Relaxed point defects in Zn4SeS3 (P-43m)

Each is one defect in a periodic cell, named by the atoms that it adds and removes. Nearby atoms may have rearranged, and its site needn't be the most stable one. Unless it was free, the lattice is the bulk crystal's, which may come from another functional.

S in place of one Zn atom (S19Se6Zn23, charge +3, atomic moments summing to 0.7 μB), loosely relaxed in r2SCAN:
48
Lattice="-5.4581 -5.4581 5.4581 -5.4581 5.4581 5.4581 -5.4581 0 -10.9161" pbc="T T T"
Zn -6.89 -1.412 -9.441
Zn -6.983 1.24 -6.744
Se -5.469 -0.053 -5.453
S -8.16 2.747 -5.461
S -8.376 -2.743 -5.382
S -9.607 -3.894 -4.163
Zn -9.51 1.424 -4.055
Zn -6.766 -1.335 -3.884
S -10.845 -2.747 -2.928
S -8.178 0.049 -2.725
S -2.72 -0.025 -2.726
S -10.918 2.746 -2.709
S -5.418 2.685 -2.719
Zn -12.204 1.243 -1.525
Zn -14.891 -1.418 -1.435
Zn -4.069 -1.373 -1.379
Zn -6.817 1.411 -1.363
Zn -6.798 -4.036 -1.339
Zn -9.37 -1.336 -1.34
Zn -9.508 3.976 -1.315
S -8.194 -2.765 0
Se -10.911 -0.043 -0.017
Se -5.463 -0.004 0.022
S -8.156 2.695 0.039
Zn -9.505 -4.09 1.408
Zn -12.229 -1.471 1.406
Zn -6.894 -1.374 1.378
Zn -9.498 1.376 1.403
Zn -4.119 1.431 1.402
Zn -6.842 4.063 1.398
S -5.481 -2.739 2.676
S -8.181 0.007 2.738
S -2.77 -0.005 2.725
S -10.888 2.695 2.747
S -5.454 2.781 2.772
S -13.442 -0.205 2.933
Zn -6.953 -3.967 3.962
Zn -9.525 -1.385 4.03
Zn -4.246 -1.313 3.955
Zn -6.874 1.427 4.037
Se -5.46 -5.363 5.45
S -8.232 -2.746 5.44
S -8.144 2.786 5.45
Se -10.885 -0.02 5.469
Se -5.463 0.061 5.458
Zn -6.96 -1.322 6.678
Zn -9.505 1.448 6.801
S -8.194 -0.001 8.141

Se in place of one Zn atom (S18Se7Zn23, charge +2), relaxed in r2SCAN:
48
Lattice="-5.4581 -5.4581 5.4581 -5.4581 5.4581 5.4581 -5.4581 0 -10.9161" pbc="T T T"
Zn -6.915 -1.447 -9.442
Zn -6.919 1.337 -6.797
S -8.12 -2.66 -5.571
Se -10.912 0.003 -5.456
Se -5.449 -0.005 -5.455
S -8.192 2.731 -5.447
Se -9.499 -4.034 -4.056
Zn -9.507 1.378 -4.061
Zn -6.807 -1.357 -3.998
S -11.023 -2.661 -2.674
S -8.188 0 -2.728
S -2.707 -0.011 -2.709
S -10.894 2.729 -2.742
S -5.443 2.707 -2.721
Zn -14.9 -1.443 -1.455
Zn -12.248 1.332 -1.475
Zn -6.803 -4.02 -1.352
Zn -9.464 -1.363 -1.354
Zn -4.069 -1.383 -1.385
Zn -6.851 1.396 -1.392
Zn -9.549 3.982 -1.324
S -8.189 -2.743 0.002
Se -10.915 -0.002 0.002
Se -5.467 -0.001 0.001
Se -0.011 -0.002 -0.009
S -8.173 2.708 0.018
Zn -9.494 -4.071 1.42
Zn -12.242 -1.47 1.365
Zn -6.869 -1.376 1.389
Zn -9.501 1.39 1.419
Zn -4.1 1.409 1.383
Zn -6.85 4.056 1.4
S -5.461 -2.726 2.702
S -8.178 0.004 2.739
S -2.74 0.02 2.716
S -10.907 2.725 2.729
S -13.567 -0.113 2.806
S -5.457 2.745 2.752
Zn -6.913 -3.966 3.998
Zn -9.522 -1.386 4.041
Zn -4.138 -1.34 3.981
Zn -6.857 1.399 4.061
S -8.211 -2.733 5.454
Se -10.911 -0.017 5.457
S -8.169 2.749 5.452
Zn -6.931 -1.343 6.772
Zn -9.533 1.418 6.817
S -8.202 0.019 8.167

Zn in place of one S atom (S17Se6Zn25, charge +2), relaxed in r2SCAN:
48
Lattice="-5.4581 -5.4581 5.4581 -5.4581 5.4581 5.4581 -5.4581 0 -10.9161" pbc="T T T"
Zn -7.171 1.136 -6.599
S -8.136 -2.693 -5.484
Se -5.413 0.026 -5.494
Se -10.894 -0.022 -5.44
S -8.235 2.76 -5.443
Zn -9.199 -4.32 -4.323
Zn -6.777 -1.402 -4.057
Zn -9.545 1.411 -4.021
S -8.134 0.022 -2.776
Zn -10.904 -2.72 -2.744
S -2.728 0.003 -2.737
S -10.915 2.745 -2.732
S -5.443 2.713 -2.738
Zn -6.785 -4.05 -1.406
Zn -4.037 -1.401 -1.404
Zn -12.285 1.409 -1.443
Zn -6.816 1.416 -1.379
Zn -9.498 4.035 -1.415
Zn -9.201 -1.151 -1.161
S -8.134 -2.755 0.012
Se -10.936 -0.022 -0.025
Se -5.453 -0.022 -0.014
Se -0.046 0.029 0.031
S -8.187 2.719 -0.015
Zn -9.499 -4.045 1.417
Zn -12.27 -1.452 1.409
Zn -6.824 -1.376 1.426
Zn -9.5 1.393 1.392
Zn -4.125 1.408 1.394
Zn -6.874 4.056 1.395
S -5.473 -2.745 2.728
S -13.586 -0.023 2.745
S -8.186 -0.003 2.728
S -2.783 -0.019 2.705
S -10.882 2.725 2.714
S -5.483 2.727 2.736
Zn -6.875 -4.049 4.028
Zn -9.552 -1.376 4.025
Zn -4.102 -1.448 4.036
Zn -6.868 1.396 4.059
Zn -4.139 4.06 4.057
S -8.236 -2.754 5.434
Se -10.919 -0.019 5.464
S -8.183 2.72 5.465
Zn -7.179 -1.144 6.605
Zn -9.557 1.42 6.829
Zn -6.874 4.036 6.869
S -8.241 0.022 8.226

Zn in place of one S atom (S17Se6Zn25, charge +4), loosely relaxed in r2SCAN:
48
Lattice="-5.4581 -5.4581 5.4581 -5.4581 5.4581 5.4581 -5.4581 0 -10.9161" pbc="T T T"
Zn -9.655 -1.583 -6.683
Zn -7.2 1.087 -6.4
Se -5.378 0.026 -5.46
Se -10.869 -5.425 -5.425
S -8.072 -2.67 -5.448
Se -10.865 0.043 -5.436
S -8.221 2.794 -5.382
Zn -8.991 -4.373 -4.336
Zn -6.724 -1.366 -3.987
Zn -9.51 1.416 -3.962
Zn -12.275 3.855 -4.027
S -8.114 0.034 -2.75
S -2.741 0.004 -2.742
S -10.856 2.744 -2.673
S -5.416 2.701 -2.72
S -13.677 0.082 -2.647
Zn -6.765 -4.018 -1.371
Zn -4.027 -1.388 -1.397
Zn -12.217 1.423 -1.389
Zn -6.828 1.45 -1.375
Zn -9.46 4.066 -1.378
Zn -9.123 -1.071 -1.077
S -8.124 -2.746 0.025
Se -10.908 -0.017 0.008
Se -5.464 -0.021 -0.03
S -8.176 2.731 0.002
Zn -1.606 1.199 1.213
Zn -9.481 -4.018 1.41
Zn -12.216 -1.43 1.448
Zn -6.854 -1.354 1.404
Zn -9.503 1.436 1.401
Zn -4.377 1.437 1.442
Zn -6.902 4.099 1.358
S -5.446 -2.679 2.71
S -8.157 0.034 2.726
S -13.53 -0.029 2.796
S -2.764 0.031 2.751
S -10.86 2.735 2.755
S -5.541 2.813 2.783
Zn -6.84 -4.051 3.844
Zn -9.677 -1.208 3.873
Zn -3.956 3.937 3.943
Zn -6.878 1.418 4.071
S -8.213 -2.732 5.5
Se -10.884 0.008 5.503
S -8.185 2.731 5.475
Zn -7.239 -0.94 6.537
Zn -9.535 1.452 6.858

Zn in place of one S atom (S17Se6Zn25, charge -2), relaxed in r2SCAN:
48
Lattice="-5.4581 -5.4581 5.4581 -5.4581 5.4581 5.4581 -5.4581 0 -10.9161" pbc="T T T"
Zn -6.851 -1.294 -9.5
S -8.148 0.074 -8.142
Zn -9.482 -1.346 -6.872
Zn -6.631 1.854 -6.526
S -8.041 -2.711 -5.607
Se -5.446 -0.054 -5.419
Se -10.836 -5.338 -5.35
S -8.379 2.762 -5.335
Zn -6.888 -1.394 -4.044
Zn -9.578 1.29 -4.001
Zn -4.026 1.286 -4.01
Zn -9.223 -3.676 -3.861
Zn -11.247 -2.809 -3.091
S -10.934 2.727 -2.758
S -5.533 2.663 -2.833
S -8.272 -0.119 -2.699
S -2.68 -0.084 -2.696
Zn -12.255 1.306 -1.466
Zn -6.937 1.323 -1.488
Zn -9.693 -2.25 -1.443
Zn -4.08 -1.439 -1.396
Zn -9.536 4.066 -1.444
Se -10.844 -0.149 -0.139
Se -5.481 -0.009 -0.022
S -8.2 2.704 -0.047
S -8.093 -2.846 0.13
Zn -12.337 -1.373 1.315
Zn -9.594 1.352 1.291
Zn -6.865 -1.363 1.424
Zn -4.018 1.372 1.403
Zn -6.857 4.013 1.352
S -5.478 -2.696 2.747
S -13.577 -0.033 2.734
S -8.228 0.042 2.695
S -10.925 2.681 2.722
S -5.449 2.74 2.7
Zn -9.637 -1.405 3.889
Zn -6.855 1.435 4.038
Zn -6.815 -4.092 4.1
Zn -12.29 1.345 4.087
S -8.39 -2.786 5.221
Se -5.54 -0.011 5.412
Se -10.875 -0.032 5.46
S -8.171 2.76 5.469
Zn -7.152 -1.449 6.649
Zn -9.543 1.47 6.866
S -8.271 0.034 8.136
Zn -9.576 -1.336 9.545

Zn in place of one S atom (S17Se6Zn25, charge -4), relaxed in r2SCAN:
48
Lattice="-5.4581 -5.4581 5.4581 -5.4581 5.4581 5.4581 -5.4581 0 -10.9161" pbc="T T T"
Zn -6.446 1.801 -6.639
S -8.146 -2.721 -5.46
Se -10.852 5.374 -5.501
Se -5.446 -0.12 -5.371
S -8.242 2.772 -5.399
Zn -9.491 1.395 -4.055
Zn -6.952 -1.373 -3.984
Zn -9.38 -3.745 -3.646
Zn -11.72 -3.373 -3.526
Zn -11.863 -1.017 -3.536
S -5.51 -2.743 -2.67
S -2.716 -0.085 -2.738
S -8.223 0.037 -2.698
S -10.923 2.724 -2.738
Zn -10.222 -2.043 -2.023
Zn -6.865 1.395 -1.487
Zn -4.094 -1.413 -1.398
Zn -9.524 4.048 -1.407
Zn -6.926 -4.059 -1.322
Zn -12.279 1.42 -1.319
S -8.209 -2.74 0.038
Se -10.829 -0.013 -0.047
Se -5.501 -0.023 -0.02
S -8.168 2.707 -0.005
Zn -12.271 -1.35 1.315
Zn -3.963 1.317 1.341
Zn -9.467 -4.117 1.362
Zn -6.917 -1.441 1.392
Zn -1.391 -1.366 1.383
Zn -9.611 1.423 1.38
Zn -6.828 4.04 1.351
S -10.903 -2.756 2.649
S -5.418 2.695 2.611
S -2.814 -0.147 2.714
S -8.212 0.043 2.698
S -5.54 -2.752 2.751
S -13.557 -0.09 2.774
Zn -9.514 -1.457 3.983
Zn -6.841 1.442 3.981
Zn -4.04 4.016 3.993
Zn -6.864 -4.154 4.111
Zn -4.092 -1.462 4.089
S -8.239 -2.775 5.342
Se -10.881 -0.013 5.437
Se -5.46 0.103 5.363
S -8.197 2.718 5.418
Zn -9.562 1.464 6.858
S -8.271 0.162 8.224

Zn in place of one S atom (S17Se6Zn25, charge +3, atomic moments summing to 0.5 μB), relaxed in r2SCAN:
48
Lattice="-5.4581 -5.4581 5.4581 -5.4581 5.4581 5.4581 -5.4581 0 -10.9161" pbc="T T T"
Zn -7.118 1.209 -6.577
S -8.106 -2.68 -5.476
Se -5.411 0.031 -5.5
Se -10.957 -5.41 -5.404
Se -10.895 -0.005 -5.425
S -8.234 2.778 -5.408
Zn -9.087 -4.343 -4.332
Zn -6.762 -1.372 -4.037
Zn -9.535 1.405 -4.004
Zn -12.103 -3.815 -3.805
S -8.126 0.035 -2.767
S -2.749 0.002 -2.743
S -13.685 0.061 -2.659
S -10.892 2.752 -2.722
Zn -6.778 -4.03 -1.401
Zn -4.045 -1.394 -1.397
Zn -12.233 1.424 -1.414
Zn -6.83 1.447 -1.388
Zn -9.486 4.047 -1.4
Zn -9.122 -1.078 -1.086
S -8.128 -2.757 0.022
Se -10.919 -0.024 -0.007
Se -5.481 -0.02 -0.025
S -8.188 2.726 -0.004
Zn -9.507 -4.037 1.401
Zn -12.243 -1.441 1.43
Zn -6.833 -1.385 1.423
Zn -9.513 1.415 1.401
Zn -4.259 1.403 1.415
Zn -6.895 4.074 1.381
S -10.877 -2.743 2.736
S -5.453 -2.725 2.732
S -8.17 0.009 2.721
S -2.773 0.009 2.701
S -10.88 2.742 2.727
S -13.562 -0.029 2.766
S -5.513 2.764 2.768
Zn -6.883 -4.055 3.938
Zn -9.587 -1.3 3.969
Zn -4.034 4.002 4.003
Zn -4.137 -1.49 4.13
Zn -6.878 1.387 4.072
S -8.216 -2.779 5.488
Se -10.911 -0.014 5.475
S -8.197 2.712 5.462
Zn -7.137 -1.113 6.674
Zn -9.549 1.414 6.839
Zn -6.879 3.941 6.875

Zn in place of one S atom (S17Se6Zn25, charge -1, atomic moments summing to 0.6 μB), relaxed in r2SCAN:
48
Lattice="-5.4581 -5.4581 5.4581 -5.4581 5.4581 5.4581 -5.4581 0 -10.9161" pbc="T T T"
Zn -6.882 -1.322 -9.49
Zn -7.116 1.427 -6.844
Zn -9.637 4.182 -6.726
S -8.064 -2.741 -5.53
Se -5.441 0.038 -5.549
S -8.364 2.731 -5.392
Se -10.879 -5.247 -5.219
Zn -6.753 -1.381 -4.148
Zn -9.618 1.342 -4.03
Zn -9.143 -3.678 -3.703
Zn -11.186 -2.775 -2.778
S -8.101 0.014 -2.816
S -5.467 2.698 -2.827
S -2.727 -0.034 -2.727
S -10.958 2.73 -2.732
Zn -9.197 -1.8 -1.773
Zn -9.508 4.076 -1.474
Zn -4.083 -1.438 -1.435
Zn -12.272 1.296 -1.438
Zn -6.846 1.407 -1.445
Se -10.792 -0.231 -0.254
S -8.201 2.718 -0.052
S -8.077 -2.799 0.022
Se -5.49 -0.03 -0.025
Zn -12.271 -1.437 1.244
Zn -9.553 1.286 1.24
Zn -9.489 -4.097 1.356
Zn -6.867 -1.403 1.421
Zn -4.132 1.396 1.422
Zn -6.878 4.032 1.379
S -13.506 -0.075 2.693
S -8.219 0.012 2.697
S -10.888 2.657 2.652
S -5.538 -2.754 2.773
S -2.899 -0.076 2.759
S -5.49 2.772 2.773
Zn -9.582 -1.414 3.957
Zn -6.889 -4.109 4.144
Zn -4.146 -1.471 4.143
Zn -12.237 1.328 4.057
Zn -6.883 1.404 4.064
S -8.354 -2.765 5.368
Se -10.877 -0.042 5.474
Se -5.575 -0.041 5.482
S -8.202 2.755 5.47
Zn -7.129 -1.437 6.84
Zn -9.567 1.459 6.876
S -8.326 0.047 8.213

Zn in place of one S atom (S17Se6Zn25, charge -3, atomic moments summing to 0.5 μB), loosely relaxed in r2SCAN:
48
Lattice="-5.4581 -5.4581 5.4581 -5.4581 5.4581 5.4581 -5.4581 0 -10.9161" pbc="T T T"
Zn -6.933 1.332 -6.933
Se -5.451 -0.035 -5.47
S -8.188 2.735 -5.474
S -8.118 -2.718 -5.445
Se -10.858 5.437 -5.405
Zn -9.482 1.44 -4.096
Zn -6.863 -1.353 -4.048
Zn -9.305 -3.808 -3.64
Zn -11.888 -0.846 -3.458
Zn -11.529 -3.127 -3.34
S -8.173 0.057 -2.765
S -5.424 2.691 -2.757
S -2.738 -0.067 -2.74
S -10.918 2.717 -2.737
Zn -9.863 -1.743 -2.2
Zn -6.907 -4.072 -1.352
Zn -4.109 -1.417 -1.417
Zn -6.858 1.393 -1.437
Zn -9.513 4.042 -1.419
Zn -12.267 1.417 -1.304
Se -10.82 -0.082 -0.091
S -8.232 -2.734 -0.022
Se -5.496 -0.031 -0.002
S -8.189 2.699 0.002
Zn -12.232 -1.421 1.309
Zn -9.479 -4.085 1.358
Zn -6.943 -1.447 1.381
Zn -1.4 -1.379 1.394
Zn -3.989 1.335 1.376
Zn -9.593 1.354 1.368
Zn -6.849 4.043 1.368
S -5.586 -2.778 2.747
S -2.906 -0.229 2.747
S -13.527 -0.129 2.744
S -8.219 0.01 2.722
S -10.953 2.698 2.737
S -5.432 2.721 2.655
Zn -6.867 1.443 3.984
Zn -6.891 -4.16 4.134
Zn -9.479 -1.482 4.069
Zn -4.077 4.054 4.058
Zn -4.18 -1.542 4.153
S -8.181 -2.777 5.449
Se -10.893 -0.016 5.448
Se -5.474 0.116 5.378
S -8.21 2.733 5.421
Zn -9.579 1.475 6.848
S -8.318 0.198 8.274

Zn in place of one Se atom (S18Se5Zn25, charge +4), relaxed in r2SCAN:
48
Lattice="-5.4581 -5.4581 5.4581 -5.4581 5.4581 5.4581 -5.4581 0 -10.9161" pbc="T T T"
Zn -7.078 -1.649 -9.13
S -8.158 0.045 -8.124
Zn -9.498 -1.369 -6.775
Zn -6.773 1.398 -6.777
S -8.169 -2.734 -5.466
Se -10.856 0.012 -5.398
Se -5.435 -0.029 -5.418
S -8.133 2.727 -5.386
Zn -12.232 -1.369 -4.036
Zn -6.874 -1.366 -4.037
Zn -9.471 1.4 -4.012
Zn -9.25 -3.795 -3.794
S -10.914 -2.73 -2.704
S -13.585 0.04 -2.698
S -8.177 0.006 -2.71
S -2.688 0 -2.682
S -10.854 2.734 -2.692
Zn -14.577 -1.658 -1.611
Zn -6.871 -4.037 -1.409
Zn -9.499 -1.356 -1.38
Zn -4.328 -1.376 -1.381
Zn -6.89 1.435 -1.432
Zn -9.494 4.104 -1.371
Zn -12.228 1.402 -1.319
S -8.154 -2.708 -0.002
Se -10.875 0.002 0.028
Se -5.508 0.076 0.034
S -8.205 2.723 -0.01
Zn -9.689 -3.85 1.234
Zn -6.834 4.085 1.15
Zn -3.894 1.251 1.265
Zn -6.865 -1.367 1.38
Zn -12.263 -1.34 1.426
Zn -9.513 1.417 1.406
S -5.409 -2.663 2.744
S -13.642 -0.002 2.733
S -8.194 -0.008 2.717
S -10.943 2.718 2.703
S -10.912 -2.699 2.769
S -5.445 2.776 2.772
Zn -7.116 -3.666 3.797
Zn -9.519 -1.369 4.049
Zn -6.958 3.959 3.959
Zn -6.836 1.162 4.083
Se -10.867 0.065 5.42
S -8.168 -2.669 5.511
S -8.152 2.779 5.464
Zn -9.646 1.258 7.029

Zn in place of one Se atom (S18Se5Zn25, charge -2), relaxed in r2SCAN:
48
Lattice="-5.4581 -5.4581 5.4581 -5.4581 5.4581 5.4581 -5.4581 0 -10.9161" pbc="T T T"
Zn -6.518 -0.864 -9.144
Zn -6.91 1.436 -6.925
Se -5.552 -0.071 -5.557
S -8.295 -2.874 -5.44
S -8.132 2.712 -5.432
Zn -9.669 -4.98 -4.205
Zn -4.185 1.38 -4.205
Zn -6.957 -1.487 -4.147
Zn -9.546 1.403 -4.104
S -2.915 -0.039 -2.94
S -10.905 -2.854 -2.839
S -8.218 -0.033 -2.778
S -10.872 2.69 -2.675
S -5.435 2.685 -2.721
Zn -9.611 -1.462 -1.518
Zn -6.854 -4.04 -1.381
Zn -4.037 -1.421 -1.42
Zn -6.871 1.332 -1.437
Zn -12.334 1.431 -1.405
Zn -9.471 3.964 -1.335
Zn -14.654 -0.865 -1.067
Zn -0.368 -0.116 -0.33
S -8.245 -2.713 -0.047
Se -10.931 -0.045 -0.023
Se -5.457 -0.007 -0.025
S -8.144 2.646 0.035
Zn -12.272 -1.454 1.432
Zn -6.893 -1.366 1.363
Zn -9.542 1.348 1.398
Zn -4.131 1.465 1.429
Zn -6.823 4.039 1.445
S -5.53 -2.719 2.653
S -8.194 0.011 2.744
S -10.951 2.714 2.693
S -13.55 -0.116 2.843
S -2.912 0.033 2.836
S -5.424 2.823 2.8
Zn -7.034 -4.147 3.875
Zn -4.127 -1.506 4.102
Zn -9.537 -1.375 4.079
Zn -6.856 1.491 4.056
S -8.245 -2.729 5.417
Se -5.487 -0.007 5.424
Se -10.915 0.025 5.479
S -8.131 2.832 5.459
Zn -6.816 -1.481 6.801
Zn -9.46 1.485 6.813
S -8.057 0.049 8.048

Zn in place of one Se atom (S18Se5Zn25, charge -4), relaxed in r2SCAN:
48
Lattice="-5.4581 -5.4581 5.4581 -5.4581 5.4581 5.4581 -5.4581 0 -10.9161" pbc="T T T"
Zn -6.313 -0.893 -9.307
S -8.231 0.065 -8.141
Zn -9.472 -1.377 -6.862
Zn -6.843 1.463 -6.914
S -8.209 -2.711 -5.467
Se -5.458 -0.027 -5.527
S -8.098 2.664 -5.385
Zn -10.177 -4.695 -4.727
Zn -6.883 -1.426 -4.147
Zn -4.059 1.321 -4.091
Zn -9.521 1.397 -4.072
Zn -12.315 -1.362 -3.989
S -2.802 -0.083 -2.812
S -10.915 -2.691 -2.735
S -8.183 -0.037 -2.746
S -13.607 0.058 -2.74
S -5.428 2.688 -2.716
S -10.848 2.648 -2.645
Zn -4.053 -1.496 -1.483
Zn -6.926 -4.119 -1.42
Zn -9.583 -1.407 -1.425
Zn -6.848 1.345 -1.427
Zn -12.362 1.455 -1.378
Zn -9.444 4.027 -1.415
Zn -14.839 -0.943 -0.866
Se -5.432 -0.048 -0.084
S -8.218 -2.728 -0.02
Se -10.965 -0.033 0.013
S -8.187 2.633 -0.012
Zn -6.863 -1.381 1.338
Zn -9.563 1.352 1.38
Zn -4.052 1.381 1.359
Zn -6.886 3.98 1.431
Zn -12.326 -1.42 1.482
S -5.436 -2.61 2.639
S -5.499 2.61 2.634
S -13.642 -0.036 2.739
S -8.232 -0.047 2.691
S -10.984 2.673 2.681
Zn -6.876 1.4 4.017
Zn -9.568 -1.37 4.094
Zn -6.312 -3.737 4.597
Zn -6.272 4.816 4.712
Se -5.472 -0.005 5.448
S -8.288 2.607 5.364
S -8.253 -2.61 5.496
Se -10.993 -0.007 5.491
Zn -9.525 1.392 6.866

Zn in place of one Se atom (S18Se5Zn25, charge +3, atomic moments summing to 0.5 μB), relaxed in r2SCAN:
48
Lattice="-5.4581 -5.4581 5.4581 -5.4581 5.4581 5.4581 -5.4581 0 -10.9161" pbc="T T T"
Zn -7.007 -1.544 -9.286
S -8.171 0.037 -8.155
Zn -9.52 -1.373 -6.815
Zn -6.813 1.403 -6.796
S -8.184 -2.73 -5.482
Se -10.898 0.014 -5.439
Se -5.447 -0.016 -5.431
S -8.175 2.74 -5.42
Zn -12.256 -1.38 -4.045
Zn -6.87 -1.376 -4.046
Zn -9.497 1.386 -4.043
Zn -9.264 -3.811 -3.814
S -10.92 -2.736 -2.711
S -13.611 0.036 -2.719
S -8.184 0.006 -2.722
S -2.697 -0.045 -2.69
S -10.886 2.743 -2.735
Zn -14.724 -1.556 -1.552
Zn -6.86 -4.06 -1.402
Zn -9.499 -1.369 -1.379
Zn -4.233 -1.392 -1.402
Zn -12.256 1.405 -1.361
Zn -6.87 1.409 -1.412
Zn -9.522 4.086 -1.382
S -8.168 -2.733 -0.002
Se -10.897 0.001 0.011
Se -5.49 0.028 0.034
S -8.209 2.721 -0.023
Zn -6.868 4.066 1.241
Zn -9.601 -3.95 1.32
Zn -3.992 1.333 1.338
Zn -12.27 -1.375 1.41
Zn -6.871 -1.405 1.398
Zn -9.516 1.407 1.401
S -5.421 -2.715 2.746
S -13.648 -0.017 2.724
S -8.202 -0.023 2.715
S -10.945 2.715 2.708
S -10.91 -2.723 2.754
S -5.502 2.773 2.76
Zn -7.004 -3.832 3.917
Zn -6.869 1.26 4.048
Zn -9.512 -1.403 4.052
Zn -6.591 4.344 4.332
Se -10.884 0.02 5.436
S -8.166 2.768 5.412
S -8.164 -2.709 5.502
Zn -9.575 1.334 6.924

Zn in place of one Se atom (S18Se5Zn25, charge -1, atomic moments summing to 0.6 μB), relaxed in r2SCAN:
48
Lattice="-5.4581 -5.4581 5.4581 -5.4581 5.4581 5.4581 -5.4581 0 -10.9161" pbc="T T T"
Zn -6.834 1.364 -6.991
S -8.122 -2.711 -5.553
Se -5.473 -0.022 -5.527
S -8.085 2.663 -5.473
Zn -9.181 -4.517 -4.509
Zn -6.86 -1.398 -4.097
Zn -9.532 1.397 -4.125
S -10.844 -2.931 -2.944
S -13.562 0.013 -2.789
S -8.208 -0.017 -2.774
S -2.861 -0.035 -2.798
S -10.891 2.758 -2.803
S -5.433 2.681 -2.709
Zn -9.575 -1.513 -1.556
Zn -12.232 1.431 -1.492
Zn -6.861 -4.063 -1.391
Zn -4.119 -1.404 -1.383
Zn -6.888 1.362 -1.405
Zn -9.509 4.029 -1.428
Zn -14.545 -0.88 -0.897
Se -10.908 -0.069 -0.077
Zn -0.268 -0.035 -0.05
S -8.223 -2.724 -0.044
Se -5.49 0.022 0.04
S -8.211 2.691 -0.002
Zn -9.557 -4.073 1.328
Zn -12.242 -1.471 1.41
Zn -6.906 -1.393 1.395
Zn -1.563 -1.349 1.365
Zn -9.55 1.347 1.367
Zn -4.184 1.515 1.516
Zn -6.894 4.001 1.465
S -5.559 -2.749 2.732
S -13.555 -0.069 2.747
S -8.222 0.006 2.747
S -10.947 2.707 2.7
S -2.87 0.005 2.754
S -5.474 2.882 2.903
Zn -7.037 -4.113 4.064
Zn -9.561 -1.373 4.088
Zn -4.149 -1.431 4.055
Zn -6.882 1.457 4.069
Se -5.513 -0.014 5.449
S -8.297 -2.709 5.485
Se -10.992 -0.033 5.494
S -8.322 2.668 5.475
Zn -6.837 -1.493 6.837
Zn -9.604 1.352 6.911

Zn in place of one Se atom (S18Se5Zn25, charge -3, atomic moments summing to 0.5 μB), loosely relaxed in r2SCAN:
48
Lattice="-5.4581 -5.4581 5.4581 -5.4581 5.4581 5.4581 -5.4581 0 -10.9161" pbc="T T T"
Zn -6.35 -0.833 -9.06
Zn -6.884 1.453 -6.93
Se -5.506 -0.047 -5.552
S -8.278 -2.787 -5.45
S -8.086 2.677 -5.394
Zn -9.865 -4.866 -4.427
Zn -6.937 -1.444 -4.152
Zn -12.303 -1.41 -4.069
Zn -9.544 1.416 -4.094
S -2.851 0.001 -2.883
S -10.925 -2.76 -2.805
S -8.203 -0.018 -2.764
S -5.431 2.687 -2.715
S -10.846 2.643 -2.609
Zn -9.599 -1.427 -1.49
Zn -4.037 -1.436 -1.479
Zn -6.881 -4.071 -1.423
Zn -6.86 1.344 -1.421
Zn -12.362 1.435 -1.368
Zn -9.437 4.001 -1.366
Zn -14.672 -0.888 -0.946
S -8.228 -2.713 -0.056
Se -5.446 -0.039 -0.057
Se -10.946 -0.046 -0.001
S -8.153 2.658 0.024
Zn -9.586 -4.087 1.284
Zn -6.872 -1.394 1.35
Zn -9.548 1.358 1.379
Zn -4.106 1.43 1.379
Zn -6.85 4.041 1.447
Zn -12.297 -1.429 1.474
S -5.498 -2.699 2.672
S -8.208 -0.022 2.703
S -10.964 2.711 2.665
S -5.462 2.727 2.706
S -13.61 -0.057 2.777
S -2.865 0.05 2.806
Zn -6.881 1.466 4.018
Zn -6.823 -4.091 4.114
Zn -9.54 -1.375 4.078
Zn -4.093 -1.442 4.081
Zn -6.007 4.909 5.033
S -8.235 -2.683 5.444
Se -5.492 0.016 5.426
S -8.223 2.738 5.389
Se -10.951 0.013 5.465
Zn -9.495 1.449 6.816
S -8.111 0.061 8.105
